Relaxed structures from a DFT study of these cases:
- MoO2Br2 adsorbed on a full inhibitor layer of acetic acid (bound by AcOH → C2H3O* + O* + ½ H2; 3.9 per nm²) on bare Mo(110)
- the reaction MoO2Br2 → MoO2Br* + Br* at a full inhibitor layer of acetic acid (bound by AcOH → C2H3O* + O* + ½ H2; 3.9 per nm²) on bare Mo(110)
- MoO2Br2 adsorbed on a full inhibitor layer of acetic acid (bound by AcOH → C2H3O* + O* + ½ H2; 3.9 per nm²), less one molecule per cell, on bare Mo(110)
- the reaction MoO2Br2 → MoO2Br* + Br* at a full inhibitor layer of acetic acid (bound by AcOH → C2H3O* + O* + ½ H2; 3.9 per nm²), less one molecule per cell, on bare Mo(110)

They can include metastable forms and reference structures, such as a clean host or a free molecule. Learned potentials proposed many of the starting structures, and made any amorphous part.

A slab (Br2C12H18Mo89O14), relaxed in r2SCAN+rVV10 with the first 44 atoms held:
135
Lattice="12.9631 0 0 -6.1003 11.8623 0 0 0 25" pbc="T T F"
Mo 6.482 0 6
Mo 9.15 0.539 6
Mo 11.819 1.078 6
Mo 1.525 1.618 6
Mo 4.194 2.157 6
Mo 6.863 2.696 6
Mo 9.532 3.235 6
Mo -0.762 3.774 6
Mo 1.906 4.314 6
Mo 4.575 4.853 6
Mo 7.244 5.392 6
Mo -3.05 5.931 6
Mo -0.381 6.47 6
Mo 2.288 7.01 6
Mo 4.957 7.549 6
Mo 7.625 8.088 6
Mo -2.669 8.627 6
Mo 0 9.166 6
Mo 2.669 9.706 6
Mo 5.338 10.245 6
Mo -4.957 10.784 6
Mo -2.288 11.323 6
Mo 0 0 8.223
Mo 2.669 0.539 8.223
Mo 5.338 1.078 8.223
Mo 8.007 1.618 8.223
Mo 10.676 2.157 8.223
Mo 0.381 2.696 8.223
Mo 3.05 3.235 8.223
Mo 5.719 3.774 8.223
Mo 8.388 4.314 8.223
Mo -1.906 4.853 8.223
Mo 0.763 5.392 8.223
Mo 3.431 5.931 8.223
Mo 6.1 6.47 8.223
Mo 8.769 7.01 8.223
Mo -1.525 7.549 8.223
Mo 1.144 8.088 8.223
Mo 3.813 8.627 8.223
Mo 6.482 9.166 8.223
Mo -3.813 9.706 8.223
Mo -1.144 10.245 8.223
Mo 1.525 10.784 8.223
Mo 4.194 11.323 8.223
Mo 1.537 1.632 10.45
Mo 1.897 4.316 10.433
Mo 4.619 4.862 10.446
Mo 9.895 5.927 10.44
Mo 2.318 7.002 10.418
Mo 7.633 8.109 10.45
Mo 0.023 9.162 10.388
Mo 0.38 11.839 10.433
Mo 9.148 0.552 10.479
Mo 11.828 1.075 10.473
Mo 4.194 2.173 10.468
Mo 6.86 2.701 10.456
Mo 9.511 3.247 10.504
Mo -0.766 3.764 10.461
Mo 7.256 5.406 10.482
Mo -0.385 6.478 10.458
Mo 4.972 7.571 10.467
Mo -2.646 8.644 10.507
Mo 2.683 9.718 10.454
Mo 5.335 10.263 10.454
Mo -4.923 10.79 10.456
Mo -2.291 11.337 10.497
Mo 0.78 5.428 12.547
Mo 0.028 0.141 12.569
Mo 3.122 3.294 12.632
Mo 3.363 5.925 12.627
Mo -1.511 7.573 12.627
Mo 1.212 8.087 12.603
Mo 3.906 8.64 12.604
Mo 1.469 10.72 12.637
Mo 2.666 0.634 12.715
Mo 5.382 1.116 12.66
Mo 7.94 1.569 12.696
Mo 10.675 2.202 12.692
Mo 0.283 2.8 12.705
Mo 5.654 3.806 12.707
Mo 8.468 4.218 12.664
Mo -1.829 4.946 12.678
Mo 6.126 6.488 12.656
Mo 8.847 7.088 12.74
Mo 6.575 9.253 12.668
Mo -3.926 9.806 12.739
Mo -1.115 10.279 12.74
Mo 4.198 11.285 12.746
O 8.696 0.016 13.836
O 1.836 6.562 13.832
O 4.979 9.788 13.841
O 9.11 2.713 13.886
O -0.264 4.362 13.892
O 4.478 7.072 13.923
O 11.482 0.6 14.14
O 9.475 5.474 14.132
O -0.343 8.619 14.125
C -0.519 1.577 14.238
C 4.585 2.321 14.246
O 6.05 5.138 14.232
C -2.483 6.445 14.237
O 7.167 7.648 14.173
O 3.197 2.05 14.282
C 8.14 8.642 14.313
C 0.674 9.561 14.253
C -2.146 11.102 14.35
O -3.51 11.153 14.343
C -0.085 1.821 15.647
C 5.121 2.634 15.613
H 6.059 3.184 15.574
C 1.231 9.591 15.646
H 0.742 2.529 15.686
Mo 5.194 6.207 15.664
C -2.067 6.601 15.667
C -1.635 11.298 15.744
H -1.506 7.52 15.824
H 1.777 8.659 15.828
C -4.547 8.906 15.761
H 1.928 10.421 15.763
H -0.58 11.558 15.77
H -1.418 5.759 15.934
H -3.52 9.222 15.915
H 0.231 0.877 16.103
H 7.757 9.701 16.119
H 5.326 1.707 16.151
H -0.924 2.221 16.226
H 4.39 3.196 16.194
H 3.869 0.192 16.258
O 3.887 5.382 16.261
H -2.944 6.572 16.317
H -1.765 10.357 16.292
H 8.209 8.011 16.351
H 0.442 9.662 16.397
Br 4.939 8.422 16.727
Br 7.059 5.587 17.172

A slab (Br2C12H18Mo89O14), relaxed in r2SCAN+rVV10 with the first 44 atoms held:
135
Lattice="12.9631 0 0 -6.1003 11.8623 0 0 0 25" pbc="T T F"
Mo 6.482 0 6
Mo 9.15 0.539 6
Mo 11.819 1.078 6
Mo 1.525 1.618 6
Mo 4.194 2.157 6
Mo 6.863 2.696 6
Mo 9.532 3.235 6
Mo -0.762 3.774 6
Mo 1.906 4.314 6
Mo 4.575 4.853 6
Mo 7.244 5.392 6
Mo -3.05 5.931 6
Mo -0.381 6.47 6
Mo 2.288 7.01 6
Mo 4.957 7.549 6
Mo 7.625 8.088 6
Mo -2.669 8.627 6
Mo 0 9.166 6
Mo 2.669 9.706 6
Mo 5.338 10.245 6
Mo -4.957 10.784 6
Mo -2.288 11.323 6
Mo 0 0 8.223
Mo 2.669 0.539 8.223
Mo 5.338 1.078 8.223
Mo 8.007 1.618 8.223
Mo 10.676 2.157 8.223
Mo 0.381 2.696 8.223
Mo 3.05 3.235 8.223
Mo 5.719 3.774 8.223
Mo 8.388 4.314 8.223
Mo -1.906 4.853 8.223
Mo 0.763 5.392 8.223
Mo 3.431 5.931 8.223
Mo 6.1 6.47 8.223
Mo 8.769 7.01 8.223
Mo -1.525 7.549 8.223
Mo 1.144 8.088 8.223
Mo 3.813 8.627 8.223
Mo 6.482 9.166 8.223
Mo -3.813 9.706 8.223
Mo -1.144 10.245 8.223
Mo 1.525 10.784 8.223
Mo 4.194 11.323 8.223
Mo 1.53 1.618 10.447
Mo -0.755 3.748 10.428
Mo 1.891 4.324 10.408
Mo 4.609 4.86 10.44
Mo 9.892 5.931 10.45
Mo 2.324 7.008 10.418
Mo 0.028 9.16 10.385
Mo 2.685 9.72 10.45
Mo 0.369 11.841 10.446
Mo 9.142 0.561 10.48
Mo 11.823 1.067 10.488
Mo 4.184 2.157 10.456
Mo 6.873 2.721 10.484
Mo 9.545 3.237 10.476
Mo 7.261 5.411 10.5
Mo -0.385 6.479 10.459
Mo 4.98 7.564 10.491
Mo 7.628 8.097 10.479
Mo -2.64 8.648 10.491
Mo 5.335 10.258 10.457
Mo -4.923 10.79 10.453
Mo -2.289 11.339 10.495
Mo 0.784 5.441 12.538
Mo 0.029 0.121 12.584
Mo 3.08 3.279 12.55
Mo 5.689 3.733 12.64
Mo 3.393 5.924 12.636
Mo -1.549 7.603 12.586
Mo 1.216 8.086 12.611
Mo 3.903 8.621 12.618
Mo 1.471 10.725 12.627
Mo 2.691 0.611 12.711
Mo 5.381 1.151 12.718
Mo 7.92 1.547 12.695
Mo 10.624 2.277 12.703
Mo 0.274 2.806 12.68
Mo 8.485 4.331 12.75
Mo -1.827 4.929 12.69
Mo 6.587 9.244 12.694
Mo -3.918 9.811 12.736
Mo -1.111 10.3 12.746
Mo 4.201 11.261 12.731
Mo 6.102 6.405 12.764
Mo 8.895 7.115 12.773
O 1.835 6.554 13.832
O 4.492 7.051 13.837
O 2.61 11.857 13.824
O -0.224 4.358 13.883
O 4.962 9.776 13.862
O 8.993 2.696 14.001
O 6.856 4.74 13.978
O 11.467 0.616 14.082
O 7.075 7.762 14.134
O -0.376 8.619 14.091
C -0.535 1.595 14.215
O 3.113 2.05 14.222
C 4.417 2.576 14.248
C 0.613 9.587 14.237
C -2.474 6.209 14.258
C 8.168 8.607 14.319
O -3.462 11.13 14.343
C -2.09 11.238 14.332
O 9.132 5.777 14.383
H -0.789 6.466 15.543
C -0.128 1.821 15.634
C 4.574 3.291 15.564
H 5.385 4.011 15.58
Mo 8.445 3.955 15.588
C -1.866 6.631 15.569
H 5.533 0.097 15.704
H 0.71 2.515 15.691
C 1.088 9.695 15.654
C -1.608 11.64 15.693
H 3.641 3.823 15.78
H -2.042 7.686 15.788
C 8.399 8.823 15.78
H 1.732 10.565 15.779
H 1.662 8.795 15.902
H -3.674 9.416 15.967
H 3.856 0.568 16.097
H 0.161 0.87 16.094
H -0.971 2.241 16.194
O 9.987 3.944 16.194
H 7.535 9.343 16.205
H 8.473 7.854 16.283
H 4.753 2.574 16.371
H -2.288 6.038 16.38
H 0.25 9.755 16.351
H -1.716 10.775 16.359
Br 7.521 1.905 16.596
Br 7.242 5.418 17.177

A slab (Br2C12H18Mo89O14), relaxed in r2SCAN+rVV10 with the first 44 atoms held:
135
Lattice="12.9631 0 0 -6.1003 11.8623 0 0 0 25" pbc="T T F"
Mo 6.482 0 6
Mo 9.15 0.539 6
Mo 11.819 1.078 6
Mo 1.525 1.618 6
Mo 4.194 2.157 6
Mo 6.863 2.696 6
Mo 9.532 3.235 6
Mo -0.762 3.774 6
Mo 1.906 4.314 6
Mo 4.575 4.853 6
Mo 7.244 5.392 6
Mo -3.05 5.931 6
Mo -0.381 6.47 6
Mo 2.288 7.01 6
Mo 4.957 7.549 6
Mo 7.625 8.088 6
Mo -2.669 8.627 6
Mo 0 9.166 6
Mo 2.669 9.706 6
Mo 5.338 10.245 6
Mo -4.957 10.784 6
Mo -2.288 11.323 6
Mo 0 0 8.223
Mo 2.669 0.539 8.223
Mo 5.338 1.078 8.223
Mo 8.007 1.618 8.223
Mo 10.676 2.157 8.223
Mo 0.381 2.696 8.223
Mo 3.05 3.235 8.223
Mo 5.719 3.774 8.223
Mo 8.388 4.314 8.223
Mo -1.906 4.853 8.223
Mo 0.763 5.392 8.223
Mo 3.431 5.931 8.223
Mo 6.1 6.47 8.223
Mo 8.769 7.01 8.223
Mo -1.525 7.549 8.223
Mo 1.144 8.088 8.223
Mo 3.813 8.627 8.223
Mo 6.482 9.166 8.223
Mo -3.813 9.706 8.223
Mo -1.144 10.245 8.223
Mo 1.525 10.784 8.223
Mo 4.194 11.323 8.223
Mo 4.181 2.165 10.447
Mo 1.908 4.327 10.444
Mo 4.609 4.862 10.442
Mo 2.323 7.007 10.415
Mo 0.025 9.161 10.388
Mo 2.684 9.723 10.445
Mo 5.335 10.269 10.45
Mo 0.381 11.838 10.422
Mo 9.148 0.564 10.477
Mo 11.832 1.076 10.478
Mo 1.536 1.634 10.454
Mo 6.866 2.712 10.459
Mo 9.528 3.245 10.495
Mo -0.767 3.763 10.459
Mo 7.262 5.408 10.477
Mo 9.89 5.921 10.455
Mo -0.38 6.476 10.461
Mo 4.971 7.58 10.474
Mo 7.619 8.1 10.472
Mo -2.649 8.64 10.507
Mo -4.918 10.793 10.46
Mo -2.291 11.332 10.492
Mo 0.784 5.435 12.549
Mo 0.023 0.137 12.563
Mo 5.387 1.091 12.635
Mo 3.12 3.266 12.628
Mo 5.677 3.754 12.611
Mo -1.498 7.59 12.63
Mo 1.223 8.085 12.602
Mo 3.904 8.676 12.608
Mo 1.472 10.73 12.63
Mo 2.675 0.641 12.726
Mo 7.958 1.571 12.684
Mo 10.643 2.259 12.695
Mo 0.285 2.813 12.7
Mo -1.878 4.965 12.672
Mo 3.402 5.933 12.66
Mo 6.045 6.429 12.732
Mo 6.615 9.229 12.688
Mo -3.932 9.838 12.739
Mo -1.117 10.281 12.736
Mo 4.201 11.297 12.74
Mo 8.409 4.291 12.772
Mo 8.882 7.12 12.781
O 8.701 0.026 13.832
O 1.847 6.562 13.831
O 4.993 9.817 13.836
O 9.087 2.725 13.91
O -0.275 4.38 13.874
O 4.452 7.187 13.918
O 6.742 4.891 13.981
O 11.471 0.642 14.109
O -0.319 8.63 14.125
C -0.498 1.586 14.224
C 4.633 2.277 14.231
O 9.551 5.482 14.185
O 7.096 7.653 14.199
C 0.702 9.568 14.247
O 3.246 2.053 14.304
C -2.448 6.493 14.261
C 8.173 8.581 14.319
C -2.159 11.085 14.354
O -3.52 11.165 14.355
Mo 5.565 6.145 15.375
H 6.118 3.182 15.527
C -0.057 1.797 15.636
C 5.261 2.513 15.578
C 1.27 9.591 15.636
H 0.801 2.469 15.68
O 4.296 5.121 15.676
C -2 6.656 15.681
C -1.635 11.263 15.746
H -1.455 7.585 15.829
H 1.821 8.659 15.809
C -4.515 8.86 15.762
H 1.965 10.423 15.753
H -0.57 11.467 15.768
H -1.328 5.825 15.925
H -3.497 9.212 15.9
H 5.646 1.57 15.97
H 0.217 0.838 16.089
H 7.762 9.627 16.13
H -0.878 2.232 16.215
H 3.913 0.192 16.257
H 4.534 2.908 16.288
H -1.811 10.333 16.301
H -2.86 6.602 16.351
H 8.289 7.959 16.358
H 0.488 9.654 16.395
Br 5.019 8.082 16.811
Br 7.321 5.45 16.991

A slab (C12H18Mo88O12), relaxed in r2SCAN+rVV10 with the first 44 atoms held:
130
Lattice="12.9631 0 0 -6.1003 11.8623 0 0 0 25" pbc="T T F"
Mo 6.482 0 6
Mo 9.15 0.539 6
Mo 11.819 1.078 6
Mo 1.525 1.618 6
Mo 4.194 2.157 6
Mo 6.863 2.696 6
Mo 9.532 3.235 6
Mo -0.762 3.774 6
Mo 1.906 4.314 6
Mo 4.575 4.853 6
Mo 7.244 5.392 6
Mo -3.05 5.931 6
Mo -0.381 6.47 6
Mo 2.288 7.01 6
Mo 4.957 7.549 6
Mo 7.625 8.088 6
Mo -2.669 8.627 6
Mo 0 9.166 6
Mo 2.669 9.706 6
Mo 5.338 10.245 6
Mo -4.957 10.784 6
Mo -2.288 11.323 6
Mo 0 0 8.223
Mo 2.669 0.539 8.223
Mo 5.338 1.078 8.223
Mo 8.007 1.618 8.223
Mo 10.676 2.157 8.223
Mo 0.381 2.696 8.223
Mo 3.05 3.235 8.223
Mo 5.719 3.774 8.223
Mo 8.388 4.314 8.223
Mo -1.906 4.853 8.223
Mo 0.763 5.392 8.223
Mo 3.431 5.931 8.223
Mo 6.1 6.47 8.223
Mo 8.769 7.01 8.223
Mo -1.525 7.549 8.223
Mo 1.144 8.088 8.223
Mo 3.813 8.627 8.223
Mo 6.482 9.166 8.223
Mo -3.813 9.706 8.223
Mo -1.144 10.245 8.223
Mo 1.525 10.784 8.223
Mo 4.194 11.323 8.223
Mo 1.887 4.325 10.421
Mo 4.601 4.848 10.427
Mo 9.896 5.931 10.44
Mo 2.321 7.002 10.425
Mo 0.024 9.152 10.384
Mo 0.38 11.835 10.433
Mo 9.144 0.561 10.479
Mo 11.827 1.079 10.472
Mo 1.533 1.629 10.451
Mo 4.185 2.165 10.463
Mo 6.855 2.707 10.454
Mo 9.515 3.25 10.511
Mo -0.767 3.763 10.455
Mo 7.264 5.416 10.458
Mo -0.388 6.48 10.462
Mo 4.985 7.556 10.501
Mo 7.628 8.109 10.466
Mo -2.649 8.65 10.511
Mo 2.691 9.715 10.453
Mo 5.331 10.267 10.463
Mo -4.916 10.799 10.471
Mo -2.29 11.341 10.502
Mo 0.784 5.43 12.549
Mo 0.017 0.141 12.568
Mo 3.073 3.288 12.577
Mo 5.738 3.814 12.608
Mo 3.384 5.919 12.644
Mo -1.531 7.586 12.633
Mo 1.207 8.085 12.614
Mo 3.883 8.65 12.628
Mo 1.476 10.722 12.629
Mo 5.382 1.105 12.661
Mo 7.955 1.562 12.697
Mo 10.677 2.197 12.688
Mo 0.271 2.805 12.712
Mo 8.429 4.243 12.674
Mo -1.831 4.938 12.67
Mo 6.046 6.445 12.671
Mo 8.824 7.089 12.733
Mo 6.582 9.273 12.694
Mo -3.917 9.821 12.746
Mo -1.095 10.277 12.745
Mo 2.686 0.646 12.758
Mo 4.214 11.292 12.756
O 8.7 0.011 13.847
O 1.841 6.561 13.844
O 4.501 7.088 13.815
O 9.108 2.734 13.884
O -0.265 4.368 13.901
O 4.971 9.782 13.877
C 4.586 2.466 14.119
O 9.453 5.487 14.14
O 7.155 7.64 14.104
O -0.362 8.62 14.134
O 11.506 0.594 14.174
C -0.495 1.568 14.25
C -2.461 6.419 14.225
C 0.645 9.576 14.249
O 3.233 2.148 14.306
C 8.144 8.616 14.296
C -2.03 11.268 14.323
O -3.405 11.141 14.365
H 5.971 3.948 14.954
C 5.175 3.239 15.273
C -0.022 1.805 15.649
C -2.007 6.542 15.649
H 5.636 0.073 15.665
H 0.815 2.504 15.665
C 1.156 9.661 15.656
C -1.521 11.676 15.677
H 4.404 3.821 15.786
H -1.376 7.416 15.794
C 8.374 8.83 15.762
H 1.873 10.475 15.755
H -1.423 5.651 15.903
H 1.656 8.718 15.904
H 5.674 2.567 15.98
H -3.606 9.254 15.953
H 3.992 0.649 16.067
H 0.296 0.858 16.098
H 7.622 9.526 16.149
H -0.84 2.218 16.248
H -2.868 6.587 16.319
H 8.263 7.885 16.298
H 0.34 9.802 16.369
H -1.667 10.832 16.364

A slab (Br2C12H18Mo89O14, net moment 1 μB), relaxed in r2SCAN+rVV10 with the first 44 atoms held:
135
Lattice="12.9631 0 0 -6.1003 11.8623 0 0 0 25" pbc="T T F"
Mo 6.482 0 6
Mo 9.15 0.539 6
Mo 11.819 1.078 6
Mo 1.525 1.618 6
Mo 4.194 2.157 6
Mo 6.863 2.696 6
Mo 9.532 3.235 6
Mo -0.762 3.774 6
Mo 1.906 4.314 6
Mo 4.575 4.853 6
Mo 7.244 5.392 6
Mo -3.05 5.931 6
Mo -0.381 6.47 6
Mo 2.288 7.01 6
Mo 4.957 7.549 6
Mo 7.625 8.088 6
Mo -2.669 8.627 6
Mo 0 9.166 6
Mo 2.669 9.706 6
Mo 5.338 10.245 6
Mo -4.957 10.784 6
Mo -2.288 11.323 6
Mo 0 0 8.223
Mo 2.669 0.539 8.223
Mo 5.338 1.078 8.223
Mo 8.007 1.618 8.223
Mo 10.676 2.157 8.223
Mo 0.381 2.696 8.223
Mo 3.05 3.235 8.223
Mo 5.719 3.774 8.223
Mo 8.388 4.314 8.223
Mo -1.906 4.853 8.223
Mo 0.763 5.392 8.223
Mo 3.431 5.931 8.223
Mo 6.1 6.47 8.223
Mo 8.769 7.01 8.223
Mo -1.525 7.549 8.223
Mo 1.144 8.088 8.223
Mo 3.813 8.627 8.223
Mo 6.482 9.166 8.223
Mo -3.813 9.706 8.223
Mo -1.144 10.245 8.223
Mo 1.525 10.784 8.223
Mo 4.194 11.323 8.223
Mo 1.533 1.612 10.448
Mo 4.178 2.153 10.45
Mo -0.753 3.74 10.422
Mo 1.894 4.319 10.413
Mo 4.604 4.866 10.432
Mo 9.892 5.928 10.441
Mo 2.321 7.01 10.416
Mo 0.027 9.157 10.389
Mo 0.379 11.845 10.441
Mo 9.145 0.573 10.487
Mo 11.824 1.061 10.489
Mo 6.869 2.72 10.474
Mo 9.537 3.241 10.478
Mo 7.255 5.421 10.483
Mo -0.383 6.475 10.462
Mo 4.974 7.575 10.487
Mo 7.623 8.092 10.491
Mo -2.644 8.636 10.5
Mo 2.685 9.726 10.45
Mo 5.335 10.261 10.461
Mo -4.921 10.782 10.46
Mo -2.284 11.337 10.496
Mo 0.784 5.44 12.542
Mo 0.032 0.11 12.587
Mo 3.086 3.271 12.567
Mo 5.669 3.769 12.59
Mo 3.39 5.923 12.636
Mo -1.557 7.6 12.595
Mo 1.223 8.095 12.604
Mo 3.896 8.638 12.618
Mo 1.468 10.753 12.629
Mo 2.685 0.603 12.717
Mo 5.385 1.153 12.715
Mo 7.929 1.582 12.713
Mo 10.625 2.287 12.713
Mo 0.286 2.793 12.67
Mo 8.435 4.339 12.728
Mo -1.832 4.896 12.657
Mo 6.592 9.224 12.716
Mo -3.915 9.788 12.732
Mo -1.11 10.296 12.745
Mo 4.196 11.267 12.739
Mo 6.098 6.437 12.758
Mo 8.934 7.063 12.813
O 8.71 0.027 13.832
O 1.83 6.558 13.828
O 4.479 7.065 13.828
O -0.22 4.341 13.868
O 6.781 4.82 13.877
O 4.962 9.788 13.867
O 11.46 0.627 14.088
O 8.973 2.801 14.088
O -0.373 8.633 14.081
C -0.507 1.575 14.207
O 3.111 2.05 14.242
C 4.461 2.457 14.232
O 7.017 7.768 14.188
C 0.633 9.588 14.229
C -2.472 6.105 14.261
C 8.185 8.526 14.319
O -3.47 11.105 14.346
C -2.102 11.213 14.334
O 9.169 5.583 14.467
H -0.737 6.71 15.355
C 4.748 3.145 15.538
H 5.646 3.754 15.517
C -1.786 6.487 15.538
C -0.038 1.76 15.613
H 0.809 2.445 15.649
C 1.119 9.673 15.644
H 5.523 0.059 15.712
C -1.616 11.593 15.701
H 3.901 3.789 15.798
Mo 8.823 3.798 15.833
C -4.506 8.783 15.768
H 1.79 10.523 15.768
H 1.666 8.755 15.886
H -3.547 9.271 15.917
H 0.271 0.794 16.027
H -2.253 7.35 16.018
H 3.841 0.506 16.123
H -0.846 2.163 16.23
H -1.815 5.65 16.239
H 7.672 9.425 16.181
H 4.87 2.405 16.333
H 8.429 7.834 16.311
H 0.288 9.759 16.348
H -1.713 10.713 16.349
O 10.294 3.733 16.595
Br 7.758 1.773 16.728
Br 7.439 5.297 17.194

A slab (Br2C12H18Mo89O14), relaxed in r2SCAN+rVV10 with the first 44 atoms held:
135
Lattice="12.9631 0 0 -6.1003 11.8623 0 0 0 25" pbc="T T F"
Mo 6.482 0 6
Mo 9.15 0.539 6
Mo 11.819 1.078 6
Mo 1.525 1.618 6
Mo 4.194 2.157 6
Mo 6.863 2.696 6
Mo 9.532 3.235 6
Mo -0.762 3.774 6
Mo 1.906 4.314 6
Mo 4.575 4.853 6
Mo 7.244 5.392 6
Mo -3.05 5.931 6
Mo -0.381 6.47 6
Mo 2.288 7.01 6
Mo 4.957 7.549 6
Mo 7.625 8.088 6
Mo -2.669 8.627 6
Mo 0 9.166 6
Mo 2.669 9.706 6
Mo 5.338 10.245 6
Mo -4.957 10.784 6
Mo -2.288 11.323 6
Mo 0 0 8.223
Mo 2.669 0.539 8.223
Mo 5.338 1.078 8.223
Mo 8.007 1.618 8.223
Mo 10.676 2.157 8.223
Mo 0.381 2.696 8.223
Mo 3.05 3.235 8.223
Mo 5.719 3.774 8.223
Mo 8.388 4.314 8.223
Mo -1.906 4.853 8.223
Mo 0.763 5.392 8.223
Mo 3.431 5.931 8.223
Mo 6.1 6.47 8.223
Mo 8.769 7.01 8.223
Mo -1.525 7.549 8.223
Mo 1.144 8.088 8.223
Mo 3.813 8.627 8.223
Mo 6.482 9.166 8.223
Mo -3.813 9.706 8.223
Mo -1.144 10.245 8.223
Mo 1.525 10.784 8.223
Mo 4.194 11.323 8.223
Mo 1.527 1.623 10.432
Mo 1.893 4.309 10.435
Mo 4.626 4.844 10.423
Mo -3.052 5.933 10.441
Mo 2.289 7.018 10.373
Mo 0.014 9.164 10.412
Mo 5.314 10.253 10.439
Mo 0.393 11.842 10.416
Mo 9.151 0.559 10.468
Mo 11.827 1.076 10.459
Mo 4.192 2.169 10.467
Mo 6.87 2.712 10.461
Mo 9.528 3.249 10.496
Mo -0.741 3.783 10.468
Mo 7.262 5.41 10.505
Mo -0.374 6.489 10.484
Mo 4.979 7.562 10.464
Mo 7.636 8.102 10.467
Mo -2.647 8.658 10.523
Mo 2.681 9.713 10.452
Mo -4.945 10.783 10.458
Mo -2.294 11.339 10.494
Mo -0.01 0.146 12.543
Mo 3.486 5.882 12.464
Mo 5.353 1.142 12.648
Mo 3.035 3.22 12.603
Mo 0.823 5.486 12.65
Mo -1.527 7.626 12.648
Mo 3.859 8.571 12.613
Mo 1.463 10.753 12.604
Mo 2.639 0.61 12.678
Mo 7.944 1.586 12.687
Mo 10.658 2.202 12.669
Mo 0.253 2.805 12.719
Mo 5.713 3.769 12.725
Mo 8.426 4.296 12.74
Mo -1.807 4.972 12.67
Mo 6.172 6.508 12.747
Mo 8.841 7.058 12.71
Mo 1.264 8.059 12.669
Mo 6.507 9.254 12.658
Mo 4.203 11.296 12.724
Mo -3.898 9.799 12.806
Mo -1.18 10.339 12.754
O 8.682 0.031 13.817
O 9.137 2.726 13.876
O -0.287 4.355 13.898
O 3.986 4.487 13.932
O 4.416 7.008 13.872
O 4.901 9.755 13.851
O 9.604 5.516 14.128
O 7.376 7.667 14.133
O -0.354 8.71 14.077
O 11.505 0.552 14.171
C -0.546 1.568 14.241
C -2.353 6.481 14.248
C 0.649 9.662 14.216
O 3.071 1.949 14.319
C 7.835 8.987 14.349
C 4.406 1.757 14.382
O 1.311 6.713 14.361
O -3.555 11.233 14.383
C -2.411 10.543 14.487
Br 6.779 4.757 14.886
Mo 2.812 5.77 15.019
C -0.091 1.843 15.638
C 1.11 9.85 15.631
H 2.132 10.229 15.637
H 0.73 2.558 15.664
C -1.893 6.545 15.671
C 7.469 9.404 15.741
H 5.996 1.712 15.837
C 4.927 1.908 15.773
O 2.086 4.468 15.807
H -1.011 7.172 15.773
H 6.387 9.301 15.877
C -2.186 10.069 15.891
H -5.203 10.434 15.932
H -1.647 5.535 16.009
H -1.368 9.368 15.972
H 0.226 0.909 16.113
H 4.716 2.919 16.141
H -0.93 2.252 16.211
H 1.08 8.9 16.171
H 0.486 10.577 16.158
H -2.697 6.932 16.306
H -3.091 9.605 16.282
H 4.378 1.22 16.425
H 7.95 8.75 16.477
H -1.975 10.938 16.523
Br 3.593 7.184 16.875
